Relaxed point defects in AgCaPO4 (Cmcm)

Each is one defect in a periodic cell, named by the atoms that it adds and removes. Nearby atoms may have rearranged, and its site needn't be the most stable one. Unless it was free, the lattice is the bulk crystal's, which may come from another functional.

One O vacancy (Ag12Ca12O47P12, charge +2), loosely relaxed in r2SCAN:
83
Lattice="8.4371 -4.5736 0 0 9.1472 6.9919 0 -9.1472 6.9919" pbc="T T T"
O 6.999 -4.071 1.803
O 1.493 0.49 1.815
O 4.483 -3.984 1.861
P 5.776 -3.115 1.882
Ag 2.812 -1.674 1.861
O 0.024 -2.209 2.813
O 2.643 2.289 3.135
O 5.885 -2.289 3.171
Ca 2.808 -4.614 3.482
Ca 5.576 -0.012 3.473
Ca 0.009 -0.013 3.589
O 5.627 -6.952 4.066
O 2.864 -2.368 4.073
O 5.614 2.193 4.112
P 8.414 -10.553 4.946
Ag 0.031 6.37 5.02
Ag 8.407 -7.491 5.053
O 7.155 -9.672 5.198
O 1.233 -5.091 5.187
O 4.352 -5.076 5.222
O 4.062 -0.452 5.215
O 4.383 4.124 5.209
P 5.594 -6.017 5.283
O 6.868 -5.123 5.275
P 2.846 -1.433 5.288
O 1.552 -0.577 5.287
P 5.607 3.162 5.302
Ag 2.809 -7.455 5.383
Ag 5.551 -2.929 5.396
O 7.196 -0.508 5.447
Ag 2.854 1.676 5.378
O 1.287 4.069 5.476
O 0.023 1.825 5.612
P 0.021 3.308 5.746
O 8.422 -11.733 5.949
O 5.537 -6.851 6.565
O 2.952 -2.252 6.577
O 5.499 2.36 6.606
O 2.904 6.915 6.602
Ca 2.783 -4.524 6.949
Ca 5.593 -9.098 6.979
Ca 8.41 -4.806 7.049
Ca 5.474 0.087 7.019
Ca 0.026 9.045 7.02
Ca 3.029 4.673 7.06
O 8.433 2.185 7.312
O 0.023 -2.476 7.362
O 2.635 -6.742 7.632
O 5.924 -2.169 7.591
O 2.581 2.417 7.595
O 5.8 -11.31 7.667
Ag 0.003 -6.18 8.097
Ag 8.421 -1.564 8.257
O 4.408 -4.014 8.602
P 0.003 5.968 8.616
P 0 -3.204 8.706
O 3.958 0.525 8.686
O 7.177 0.467 8.688
O 1.249 5.015 8.67
O 7.18 -8.7 8.795
O 4.013 -8.551 8.781
P 2.713 -7.692 8.838
Ag 5.62 -6.271 8.845
O 1.243 -4.145 8.814
O 6.915 -4.109 8.788
P 5.691 -3.149 8.777
O 1.446 0.53 8.753
P 2.705 1.443 8.795
Ag 2.772 -1.692 8.869
Ag 5.655 2.892 8.865
O 8.434 -6.731 9.833
O 5.573 -2.332 10.058
O 2.791 2.256 10.078
Ca 2.919 -4.571 10.432
O 8.405 -2.002 10.53
Ca 5.59 -0.039 10.452
Ca 8.431 -4.401 10.586
O 2.776 -2.391 11.106
O 4.085 -0.498 12.204
O 6.885 -5.109 12.274
P 2.835 -1.42 12.294
O 1.577 -0.507 12.268
Ag 5.673 -2.862 12.376

One O vacancy (Ag12Ca12O47P12, charge +1, atomic moments summing to 0.7 μB), loosely relaxed in r2SCAN:
83
Lattice="8.4371 -4.5736 0 0 9.1472 6.9919 0 -9.1472 6.9919" pbc="T T T"
O 6.984 -4.061 1.785
O 4.465 -4.002 1.811
P 5.748 -3.12 1.84
O 1.5 0.486 1.793
Ag 2.804 -1.677 1.865
O 0.02 -2.141 2.871
O 5.827 -2.282 3.119
O 2.66 2.283 3.106
Ca 2.828 -4.615 3.487
Ca 5.621 -0.018 3.514
Ca 0.012 0.077 3.601
O 5.615 -6.96 4.071
O 2.888 -2.377 4.078
O 5.6 2.205 4.094
P 8.424 -10.552 4.973
Ag 8.425 -7.464 5.095
Ag 0.015 6.287 5.08
O 7.169 -9.663 5.214
O 1.243 -5.085 5.2
O 4.359 -5.077 5.233
O 4.073 -0.468 5.246
O 4.373 4.113 5.231
P 5.595 -6.025 5.286
O 6.869 -5.136 5.278
P 2.855 -1.445 5.294
O 1.564 -0.585 5.278
P 5.607 3.161 5.294
Ag 2.803 -7.459 5.36
Ag 5.607 -2.915 5.362
O 7.195 -0.527 5.385
Ag 2.825 1.673 5.361
O 0.02 1.815 5.351
O 1.277 4.049 5.404
P 0.015 3.265 5.826
O 8.432 -11.714 5.996
O 5.533 -6.862 6.566
O 2.922 -2.281 6.574
O 5.546 2.339 6.586
O 2.889 6.909 6.585
Ca 5.582 -9.104 6.984
Ca 8.425 -4.688 7
Ca 2.808 -4.539 6.969
Ca 5.554 0.07 7.023
Ca 2.933 4.655 7.043
Ca 0.014 9.045 7.011
O 0.008 -2.377 7.402
O 0.006 6.787 7.375
O 5.781 -11.322 7.619
O 2.661 -6.765 7.605
O 5.766 -2.201 7.583
O 2.694 2.389 7.588
Ag 8.436 -10.73 8.113
Ag 8.433 -1.583 8.289
P 8.427 -7.74 8.711
O 4.377 -4.064 8.682
O 1.493 0.517 8.747
O 4.005 0.498 8.712
P 0.013 6.014 8.691
O 7.173 -8.671 8.769
O 4.022 -8.574 8.779
P 2.728 -7.707 8.818
Ag 5.618 -6.273 8.84
O 1.228 -4.121 8.781
O 6.893 -4.1 8.765
P 5.646 -3.163 8.783
O 7.186 0.522 8.766
P 2.757 1.427 8.79
O 1.274 5.093 8.758
Ag 2.783 -1.702 8.85
Ag 5.661 2.892 8.856
O 8.429 -6.749 9.883
O 5.577 -2.336 10.063
O 2.815 2.251 10.071
Ca 2.828 -4.594 10.491
Ca 5.605 -0.047 10.463
Ca 8.428 -4.427 10.553
O 8.415 -2.022 10.568
O 2.78 -2.381 11.088
O 4.074 -0.494 12.206
O 6.881 -5.099 12.252
P 2.825 -1.421 12.282
O 1.566 -0.509 12.256
Ag 5.651 -2.873 12.354

One Ag vacancy (Ag11Ca12O48P12, charge -1), loosely relaxed in r2SCAN:
83
Lattice="8.4371 -4.5736 0 0 9.1472 6.9919 0 -9.1472 6.9919" pbc="T T T"
O 4.377 -4.087 1.744
O 6.877 -4.092 1.745
P 5.638 -3.158 1.744
Ag 2.83 -1.691 1.747
O 1.59 0.471 1.746
O 8.436 -6.79 2.989
O 5.614 -2.273 2.989
O 2.842 2.297 2.987
Ca 2.823 -4.573 3.487
Ca 5.688 -0.027 3.479
Ca 0.012 0.072 3.461
O 5.615 -6.889 3.993
O 2.808 -2.318 3.994
O 0.004 2.219 4.126
O 7.185 -9.629 5.196
Ag 2.811 -7.455 5.246
P 0.001 -5.99 5.18
P 5.621 -6.001 5.241
O 1.256 -5.058 5.192
O 6.873 -5.07 5.233
Ag 0 -2.859 5.244
Ag 5.633 -2.881 5.235
P 2.816 -1.429 5.239
O 1.564 -0.496 5.245
O 4.077 -0.51 5.237
Ag 2.806 1.692 5.226
P 5.621 3.146 5.246
O 4.36 4.065 5.232
Ag 0.004 6.288 5.235
O 4.36 -5.083 5.252
O 7.185 -0.483 5.287
P 0.001 3.156 5.308
O 1.255 4.09 5.291
O 0.001 -6.917 6.37
O 5.634 -6.908 6.472
O 2.812 -2.332 6.474
O 5.617 2.263 6.497
O 2.809 6.831 6.492
O 8.434 -2.25 6.6
Ca 5.685 -9.175 7.005
Ca 0.013 -9.072 7.02
Ca 2.745 -4.605 7.002
Ca 8.425 -4.555 6.982
Ca 5.621 -0.004 6.993
Ca 2.822 4.574 6.996
O 5.615 -11.425 7.486
O 2.843 -6.854 7.487
O 5.603 -2.277 7.492
O 0.002 -2.242 7.496
O 2.82 2.296 7.489
O 0.001 6.929 7.491
O 4.096 -8.657 8.739
O 7.172 -8.618 8.735
P 2.829 -7.739 8.734
P 8.436 -7.729 8.736
Ag 5.617 -6.292 8.741
O 4.338 -4.09 8.737
O 6.848 -4.104 8.737
O 1.261 -4.048 8.738
P 5.598 -3.172 8.735
Ag 2.785 -1.723 8.739
Ag 8.426 -1.657 8.745
O 1.562 0.477 8.736
O 4.067 0.479 8.737
O 7.179 0.545 8.737
P 2.813 1.406 8.734
Ag 5.644 2.881 8.741
O 1.262 5.118 8.738
P 0.003 6.04 8.736
O 8.436 -6.814 9.976
O 5.602 -2.272 9.974
O 2.819 2.303 9.975
Ca 2.745 -4.604 10.474
Ca 8.427 -4.559 10.491
Ca 5.621 -0.004 10.481
O 8.433 -2.259 10.887
O 5.631 -6.911 11.01
O 2.811 -2.333 11.005
O 6.873 -5.07 12.24
Ag 5.634 -2.881 12.231
P 2.815 -1.428 12.238
O 1.564 -0.495 12.23
O 4.077 -0.51 12.236

One Ca vacancy (Ag12Ca11O48P12, charge -2), loosely relaxed in r2SCAN:
83
Lattice="8.4371 -4.5736 0 0 9.1472 6.9919 0 -9.1472 6.9919" pbc="T T T"
Ag 2.582 -1.656 1.568
O 4.23 -3.993 1.741
P 5.516 -3.123 1.852
O 1.677 0.479 1.917
O 6.714 -4.075 1.96
O 8.407 -6.906 2.974
O 2.897 2.365 3.025
O 5.455 -2.231 3.096
Ca 8.425 -4.617 3.371
Ca 2.822 -4.583 3.503
Ca 5.624 -0.007 3.49
O 5.617 -6.847 3.942
O 8.411 -2.305 3.946
O 2.749 -2.293 3.972
O 7.205 -9.519 5.174
P 5.623 -5.997 5.209
P 0.01 -5.894 5.243
O 6.885 -5.076 5.233
O 1.28 -4.977 5.227
P 2.784 -1.419 5.218
P 8.42 -1.419 5.198
O 1.528 -0.491 5.249
O 4.039 -0.492 5.239
O 7.16 -0.511 5.236
P 5.566 3.139 5.184
O 1.233 4.074 5.212
O 4.37 -5.069 5.253
Ag 5.631 -2.883 5.29
Ag 0.007 -2.814 5.27
Ag 2.78 1.698 5.265
O 4.274 4.007 5.255
Ag 0.014 6.458 5.297
Ag 2.611 -7.503 5.381
O 5.629 -6.909 6.439
O 0 2.235 6.427
O 5.637 2.242 6.431
O 2.815 6.779 6.364
O 8.402 -11.296 6.501
O 2.8 -2.323 6.461
Ca 5.676 -9.153 6.996
Ca 2.81 -4.583 7.003
Ca 8.436 -4.573 6.992
Ca 5.625 0.011 6.98
Ca 2.759 4.58 6.987
O 5.635 -2.249 7.522
O 2.804 2.338 7.543
O 0.028 6.724 7.481
O 5.615 -11.352 7.619
O 2.795 -6.813 7.552
O 8.435 -6.809 7.554
Ag 5.824 2.932 8.602
Ag 8.42 -11.031 8.684
O 4.162 -8.577 8.727
Ag 5.655 -6.27 8.719
O 1.275 -4.063 8.747
O 4.395 -4.08 8.743
O 6.906 -4.081 8.733
Ag 8.428 -1.758 8.711
Ag 2.804 -1.689 8.693
O 1.55 0.504 8.748
O 4.065 0.497 8.729
P 8.423 1.322 8.739
O 7.201 -8.647 8.772
P 2.869 -7.71 8.799
P 0.015 -3.154 8.784
P 5.65 -3.153 8.764
O 7.154 0.404 8.757
P 2.812 1.425 8.774
O 1.231 4.949 8.807
O 0.025 -2.267 10.035
O 5.686 -2.28 10.011
O 2.818 2.275 10.041
Ca 2.811 -4.565 10.491
Ca 5.612 0.011 10.479
Ca 0.009 0.046 10.61
O 2.979 -2.341 10.888
O 5.539 -6.937 10.958
O 0.028 2.335 11.007
O 1.723 -0.496 12.019
O 6.76 -5.052 12.068
P 2.92 -1.449 12.132
O 4.207 -0.58 12.242
Ag 5.853 -2.917 12.416

One P vacancy (Ag12Ca12O48P11, charge -5), loosely relaxed in r2SCAN:
83
Lattice="8.4371 -4.5736 0 0 9.1472 6.9919 0 -9.1472 6.9919" pbc="T T T"
O 4.327 -4.129 1.745
P 5.574 -3.165 1.748
O 6.843 -4.077 1.752
Ag 2.848 -1.679 1.773
O 1.454 0.507 1.754
O 8.433 -6.804 2.963
O 5.518 -2.328 3.016
O 2.813 2.213 3.019
Ca 2.756 -4.524 3.493
Ca 8.423 -4.516 3.496
Ca 5.602 0.051 3.489
O 5.684 -6.869 3.916
O 2.779 -2.253 3.944
O 8.405 -2.354 4.089
O 5.491 2.321 4.12
O 4.347 -5.03 5.04
Ag 8.426 -7.401 5.139
P 5.602 -5.949 5.147
O 7.178 -9.66 5.168
Ag 2.836 -7.418 5.227
P 0.01 -5.986 5.187
O 1.28 -5.091 5.23
O 6.808 -4.966 5.159
P 2.82 -1.408 5.229
O 1.631 -0.402 5.203
Ag 5.623 -2.834 5.287
O 4.098 -0.509 5.251
O 7.177 -0.519 5.318
Ag 2.83 1.73 5.26
Ag 8.431 1.738 5.31
P 0.008 3.153 5.285
P 5.609 3.192 5.345
O 1.277 4.05 5.263
O 4.35 4.109 5.436
O 8.402 -11.516 6.364
O 5.466 -6.809 6.378
O 2.855 -2.344 6.41
O 0.044 2.293 6.552
O 5.68 2.281 6.583
O 2.787 6.917 6.586
Ca 8.426 -13.668 7.001
Ca 5.618 -9.083 6.998
Ca 2.988 -4.622 7.021
Ca 0.036 -0.024 6.983
Ca 5.591 0 6.99
Ca 2.763 4.634 6.985
O 8.336 -6.673 7.076
O 5.529 -11.474 7.472
O 2.798 -6.937 7.466
O 5.671 -2.213 7.51
O 8.428 2.327 7.495
O 2.865 2.358 7.505
O 6.704 -9.08 8.746
O 3.952 -8.749 8.734
P 2.757 -7.766 8.74
Ag 6.796 -6.792 8.746
Ag 0.036 -5.633 8.726
O 1.847 -4.562 8.737
O 4.578 -4.135 8.739
O 7.057 -3.912 8.744
P 5.724 -3.136 8.742
Ag 1.421 -2.386 8.729
O 4.103 0.529 8.737
O 7.164 0.518 8.74
O 1.593 0.56 8.739
P 2.848 1.437 8.738
P 8.412 1.438 8.73
Ag 0.028 2.873 8.717
Ag 5.59 2.905 8.745
O 1.225 5.085 8.735
O 5.665 -2.216 9.976
O 2.871 2.353 9.975
O 8.365 -6.638 10.379
Ca 2.986 -4.619 10.453
Ca 0.044 0.007 10.512
Ca 5.588 -0.002 10.489
O 0.05 2.329 10.895
O 2.864 -2.365 11.115
Ag 5.628 -2.834 12.197
O 4.102 -0.505 12.238
O 6.813 -4.971 12.327
P 2.826 -1.407 12.279
O 1.634 -0.404 12.288

One P vacancy (Ag12Ca12O48P11, charge -4, atomic moments summing to 0.9 μB), loosely relaxed in r2SCAN:
83
Lattice="8.4371 -4.5736 0 0 9.1472 6.9919 0 -9.1472 6.9919" pbc="T T T"
O 6.894 -4.069 1.712
P 5.62 -3.167 1.695
O 1.49 0.529 1.683
O 4.365 -4.105 1.766
Ag 2.824 -1.694 1.757
O 5.632 -2.255 2.92
O 2.767 2.224 3.016
O 0.032 -2.356 3.161
Ca 0.02 -0.041 3.432
Ca 2.789 -4.547 3.507
Ca 5.726 0.101 3.458
O 5.611 -6.675 3.621
O 2.875 -2.297 3.933
O 0.006 2.017 4.504
P 5.627 -5.983 4.985
O 4.359 -5.084 5.14
O 6.841 -5.027 5.08
Ag 5.618 -2.858 5.134
O 7.212 -9.675 5.197
Ag 2.849 -7.437 5.208
O 1.278 -5.072 5.237
P 2.825 -1.449 5.215
O 1.609 -0.48 5.152
O 7.199 -0.48 5.248
Ag 2.891 1.683 5.23
P 5.631 3.199 5.197
O 1.303 4.096 5.197
P 0.034 -6.005 5.345
O 4.101 -0.547 5.288
P 0.038 3.237 5.441
O 4.398 4.122 5.422
Ag 0.03 6.351 5.42
Ag 8.422 -7.469 5.702
O 5.609 -7.081 6.032
O 5.74 2.158 6.328
O 2.742 -2.388 6.4
O 2.755 6.893 6.555
O 0.023 -6.765 6.657
Ca 0.044 0.38 6.804
Ca 0.009 -9.03 6.903
O 0.076 2.725 6.876
Ca 5.613 -9.186 7.035
Ca 5.627 -0.076 7.03
Ca 2.778 4.612 6.993
Ca 3.016 -4.608 7.076
O 5.557 -11.522 7.39
O 8.044 -6.163 7.419
O 5.604 -2.334 7.372
O 2.962 2.345 7.442
O 2.962 -6.925 7.482
O 8.423 2.442 7.66
Ag 5.625 2.923 8.419
Ag 0.609 -2.973 8.481
O 1.616 0.554 8.599
O 6.874 -8.916 8.683
P 2.805 -7.768 8.743
Ag 6.27 -6.49 8.73
P 5.726 -3.09 8.705
P 2.867 1.432 8.683
O 1.257 5.111 8.732
O 3.992 -8.763 8.807
O 1.709 -4.628 8.772
O 4.607 -4.135 8.822
O 7.088 -3.803 8.758
O 4.133 0.55 8.754
O 7.187 0.533 8.761
P 8.435 1.454 8.836
Ag 8.361 -10.541 9.055
Ag 0.04 2.941 9.145
O 5.665 -2.053 9.842
O 2.777 2.349 9.92
Ca 0.149 -0.15 10.325
O 8.329 -6.837 10.365
Ca 2.957 -4.596 10.479
Ca 5.611 0.142 10.547
O 5.438 -6.714 10.894
O 2.893 -2.375 11.076
O 0.058 2.091 11.21
Ag 5.646 -2.832 12.045
O 6.865 -5.007 12.2
P 2.835 -1.43 12.248
O 4.101 -0.519 12.242
O 1.63 -0.437 12.217

One interstitial O atom (Ag12Ca12O49P12, charge -2), loosely relaxed in r2SCAN:
85
Lattice="8.4371 -4.5736 0 0 9.1472 6.9919 0 -9.1472 6.9919" pbc="T T T"
Ca 8.427 -4.569 0
O 4.364 -4.024 1.708
O 6.903 -4.03 1.724
P 5.637 -3.129 1.723
O 1.594 0.476 1.701
Ag 2.829 -1.716 1.802
O 0.147 -2.285 2.934
O 5.632 -2.223 2.956
O 2.788 2.279 3.015
Ca 2.765 -4.589 3.442
Ca 0.054 -0.022 3.453
Ca 5.623 -0.01 3.548
O 5.645 -6.527 3.64
O 2.855 -2.327 4.016
O 8.421 -2.314 4.016
O 7.021 -5.121 4.996
O 4.312 -5.038 4.955
Ag 2.927 -7.437 5.217
P 5.64 -5.911 5.177
Ag 0.02 -2.877 5.219
P 5.615 3.171 5.187
O 4.365 4.09 5.21
Ag 0 6.251 5.209
O 7.289 -9.629 5.343
P 0.086 -5.999 5.338
O 1.363 -5.121 5.296
Ag 5.616 -2.941 5.29
P 8.402 -1.452 5.281
P 2.818 -1.449 5.273
O 1.554 -0.546 5.266
O 4.072 -0.507 5.283
O 7.153 -0.515 5.288
Ag 2.697 1.636 5.257
O 1.225 4.048 5.295
O 5.572 -7.373 5.781
O 5.599 2.227 6.394
O 2.849 -2.36 6.497
O 8.384 -2.364 6.502
O 0.073 -6.885 6.591
O 2.754 6.82 6.572
O 5.632 -5.265 6.851
Ca 3.29 -4.61 6.987
Ca 7.971 -4.631 7.03
Ca 2.838 4.549 6.976
Ca 5.672 -9.152 7.056
Ca 5.582 0.008 7.085
O 8.386 2.292 7.45
O 5.642 -11.411 7.451
O 8.395 -6.876 7.498
O 2.901 -6.845 7.521
O 2.797 2.286 7.466
O 5.617 -2.197 7.583
Ag 5.602 2.911 8.522
O 1.239 5.013 8.624
P 2.846 -7.745 8.748
O 1.476 0.466 8.664
P 2.731 1.387 8.711
P 0.009 5.972 8.695
O 4.094 -8.674 8.799
O 7.208 -8.684 8.817
Ag 0.068 -6.26 8.785
Ag 5.635 -6.22 8.783
O 1.285 -4.064 8.752
P 0.016 -3.17 8.751
Ag 2.752 -1.699 8.772
Ag 8.409 -1.702 8.825
O 3.99 0.476 8.776
O 7.183 0.502 8.776
P 5.611 -2.949 8.918
O 4.347 -3.844 9.008
O 6.879 -3.839 9.018
O 2.661 2.29 9.942
O 0.016 -2.245 9.98
O 5.611 -1.929 10.06
Ca 2.755 -4.591 10.502
Ca 0.061 0.011 10.508
Ca 5.629 0.375 10.7
O 5.628 -6.851 10.921
O 2.747 -2.367 11.09
O 0.021 2.215 11.116
O 6.869 -5.061 12.225
Ag 5.672 -2.79 12.177
P 2.785 -1.448 12.309
O 4.043 -0.551 12.314
O 1.543 -0.503 12.288

One interstitial O atom (Ag12Ca12O49P12, charge -1, atomic moments summing to 0.9 μB), loosely relaxed in r2SCAN:
85
Lattice="8.4371 -4.5736 0 0 9.1472 6.9919 0 -9.1472 6.9919" pbc="T T T"
O 4.37 -4.094 1.722
O 6.89 -4.097 1.735
P 5.632 -3.177 1.722
O 1.61 0.485 1.689
Ag 2.831 -1.71 1.801
O 5.625 -2.258 2.945
O 0.105 -2.273 2.952
O 2.805 2.29 2.997
Ca 2.734 -4.574 3.446
Ca 0.086 -0.002 3.452
Ca 5.625 -0.024 3.531
O 5.625 -6.609 3.74
O 2.824 -2.306 4.019
O 8.429 -2.303 4.012
O 6.985 -5.062 4.986
O 4.325 -5.002 4.968
Ag 2.875 -7.44 5.221
P 5.637 -5.855 5.245
Ag 0.053 -2.879 5.223
Ag 8.431 1.693 5.214
P 5.617 3.166 5.219
O 4.363 4.082 5.219
O 7.263 -9.632 5.319
P 0.069 -5.992 5.325
O 1.339 -5.098 5.3
Ag 5.618 -2.894 5.278
P 2.807 -1.426 5.276
P 8.409 -1.435 5.274
O 1.547 -0.514 5.28
O 4.066 -0.496 5.27
O 7.151 -0.511 5.275
Ag 2.731 1.666 5.255
O 1.224 4.071 5.281
O 5.584 -7.33 5.805
O 2.834 -2.335 6.504
O 8.398 -2.342 6.501
O 5.603 2.257 6.455
O 0.056 -6.872 6.581
O 2.766 6.838 6.572
O 5.634 -5.3 6.874
Ca 5.669 -9.211 7.045
Ca -0.001 -9.134 6.986
Ca 3.191 -4.585 6.989
Ca 8.072 -4.607 7.011
Ca 2.82 4.563 6.973
Ca 5.585 -0.01 7.053
O 5.637 -11.467 7.447
O 8.379 -6.858 7.482
O 2.913 -6.831 7.502
O 2.806 2.307 7.48
O 8.387 2.314 7.464
O 5.618 -2.235 7.56
Ag 5.609 2.891 8.634
O 1.211 5.022 8.64
P 2.859 -7.733 8.731
O 1.278 -4.061 8.72
P 0.01 -3.163 8.73
O 1.51 0.468 8.671
P 2.754 1.403 8.718
P 8.428 1.417 8.704
O 4.115 -8.655 8.774
O 7.197 -8.673 8.79
Ag 0.062 -6.26 8.782
Ag 5.639 -6.235 8.81
Ag 2.768 -1.693 8.785
Ag 8.407 -1.699 8.813
O 4.03 0.508 8.772
O 7.145 0.538 8.767
P 5.617 -3.002 8.887
O 4.355 -3.901 8.98
O 6.885 -3.895 8.982
O 0.015 -2.25 9.966
O 5.619 -1.991 10.037
O 2.692 2.298 9.957
Ca 2.754 -4.584 10.5
Ca 0.064 0.008 10.506
Ca 5.628 0.244 10.656
O 5.631 -6.88 10.966
O 2.758 -2.359 11.083
O 0.028 2.228 11.099
O 6.874 -5.067 12.23
Ag 5.663 -2.835 12.166
P 2.796 -1.439 12.303
O 1.559 -0.488 12.281
O 4.061 -0.547 12.3

One interstitial Ag atom (Ag13Ca12O48P12, charge +1), loosely relaxed in r2SCAN:
85
Lattice="8.4371 -4.5736 0 0 9.1472 6.9919 0 -9.1472 6.9919" pbc="T T T"
Ca 0 -0.048 0.046
P 5.609 -3.165 1.65
O 4.35 -4.075 1.712
O 6.88 -4.057 1.768
O 1.546 0.439 1.784
Ag 2.808 -1.728 1.964
O 5.561 -2.17 2.819
O 0.012 -2.263 2.957
O 2.797 2.225 3.098
Ca 2.808 -4.714 3.421
Ca 8.41 -4.57 3.488
Ca 5.58 -0.003 3.499
O 5.571 -6.78 3.732
O 8.373 -2.284 3.908
O 2.836 -2.479 4.166
O 5.599 2.143 4.222
Ag 5.585 -2.907 5.02
P 5.599 -6.044 5.056
P 8.399 -10.592 5.189
Ag 8.424 -7.477 5.182
O 4.321 -5.172 5.237
O 1.232 -5.118 5.154
O 6.826 -5.108 5.187
P 8.409 -1.432 5.179
O 1.533 -0.535 5.175
O 4.039 -0.514 5.238
O 7.161 -0.505 5.236
O 1.233 4.062 5.195
Ag 0.031 6.259 5.204
O 7.166 -9.654 5.262
P 2.795 -1.443 5.304
O 4.33 4.036 5.309
Ag 2.859 -7.486 5.408
Ag 2.734 1.662 5.39
P 5.557 3.1 5.437
O 5.649 -7.157 6.122
O 0.021 -6.954 6.399
O 0.014 2.199 6.389
O 2.749 -2.196 6.632
O 5.492 2.199 6.647
O 2.85 6.903 6.67
Ca 8.42 -4.628 6.915
Ca 2.648 -4.454 6.891
Ca 5.664 -9.279 7.032
Ca 5.629 -0.045 6.995
Ca 2.762 4.627 6.972
O 5.663 -11.541 7.327
O 5.589 -2.313 7.277
O 8.37 -6.873 7.449
O 8.407 2.245 7.462
O 2.671 -6.758 7.615
O 2.806 2.405 7.613
Ag 4.978 -6.173 7.908
O 1.592 0.404 8.542
Ag 8.395 -10.839 8.643
O 4.344 -4.063 8.635
O 6.887 -3.954 8.635
P 5.573 -3.087 8.578
Ag 8.427 -1.701 8.607
O 4.057 -8.599 8.685
P 8.432 -7.705 8.728
O 1.24 -4.067 8.733
O 4.077 0.482 8.717
P 2.809 1.369 8.732
P 8.431 1.384 8.727
Ag 5.668 2.939 8.654
O 1.259 5.046 8.742
O 7.167 -8.598 8.826
P 2.76 -7.748 8.808
O 7.195 0.437 8.764
Ag 2.847 -1.716 8.938
O 5.503 -2.151 9.782
Ag 6.449 -5.586 9.904
O 0.105 -2.169 9.938
O 2.645 2.074 10.087
Ca 2.787 -4.642 10.473
Ca 5.625 0.062 10.505
Ca 0.49 0.176 10.509
O 8.297 -2.286 10.906
O 2.813 -2.432 11.174
Ag 5.679 -2.946 11.998
O 4.123 -0.555 12.254
O 1.625 -0.507 12.329
O 6.832 -5.154 12.411
P 2.867 -1.459 12.363

One interstitial Ca atom (Ag12Ca13O48P12, charge +2), loosely relaxed in r2SCAN:
85
Lattice="8.4371 -4.5736 0 0 9.1472 6.9919 0 -9.1472 6.9919" pbc="T T T"
Ca 0.003 -0.037 0.046
O 5.656 -2.038 0.895
Ag 2.72 -1.703 1.603
O 4.357 -4.067 1.721
O 6.863 -4.113 1.734
O 1.624 0.503 1.771
P 5.627 -3.196 1.923
O 8.33 -6.869 2.933
O 5.645 -2.51 3.27
Ca 5.564 -0.222 3.418
Ca 2.812 -4.556 3.486
Ca 8.423 -4.61 3.468
O 2.766 -2.263 3.833
O 0.058 2.247 3.939
O 5.556 -7.062 4.106
O 5.552 2.107 4.073
Ag 2.907 -7.442 5.04
Ag 2.787 1.652 4.985
O 7.179 -9.762 5.086
P 2.77 -1.443 5.124
O 7.171 -0.502 5.126
Ag 8.418 -7.5 5.163
P 0.017 -6.065 5.189
O 4.321 -5.171 5.225
O 6.861 -5.17 5.172
O 1.247 -5.124 5.2
P 8.418 -1.431 5.178
O 1.525 -0.509 5.173
O 4.025 -0.53 5.189
Ag 8.363 1.65 5.189
O 4.388 4.006 5.248
O 1.233 4.076 5.221
P 5.595 -6.064 5.269
Ag 5.608 -3.027 5.333
P 5.602 3.008 5.308
O 2.732 -2.415 6.312
O 8.373 -11.504 6.448
O 8.366 -2.304 6.437
O 2.791 6.682 6.354
O 5.62 -6.835 6.594
O 5.596 2.203 6.587
Ca 5.68 -9.148 6.856
Ca 2.693 -4.623 6.94
Ca 5.627 -0.064 6.894
Ca 0.006 -0.006 6.887
Ca 2.657 4.412 7.037
O 2.767 -6.881 7.339
O 5.434 -2.34 7.345
O 2.833 2.172 7.263
O 8.41 -6.843 7.416
O 0.046 6.825 7.45
O 6.756 -4.188 8.546
P 5.507 -3.256 8.544
Ag 2.842 -1.718 8.483
P 2.836 -7.683 8.635
O 4.089 0.441 8.645
O 7.164 0.424 8.65
O 1.595 0.453 8.593
P 2.855 1.38 8.56
O 7.049 -8.557 8.671
O 4.161 -8.506 8.662
P 8.35 -7.704 8.675
Ag 0.002 -6.284 8.691
O 4.306 -4.244 8.656
P 8.403 1.366 8.697
Ag 0.013 2.817 8.697
Ca 5.601 -6.344 8.841
O 1.148 -4.062 8.761
O 1.224 5.017 8.768
Ag 5.621 2.826 8.858
O 2.899 -6.675 9.801
O 5.494 -2.302 9.754
O 2.841 2.348 9.75
O 8.237 -6.768 9.888
Ca 5.619 -0.081 10.388
Ca 2.713 -4.475 10.503
Ca 0.574 -0.193 10.475
O 2.551 -2.112 10.861
O 0.142 2.145 10.949
Ag 6.544 -3.572 11.097
P 2.809 -1.424 12.213
O 4.152 -0.663 12.195
O 6.936 -5.29 12.281
O 1.681 -0.384 12.45
Ag 5.062 -3.148 13.123
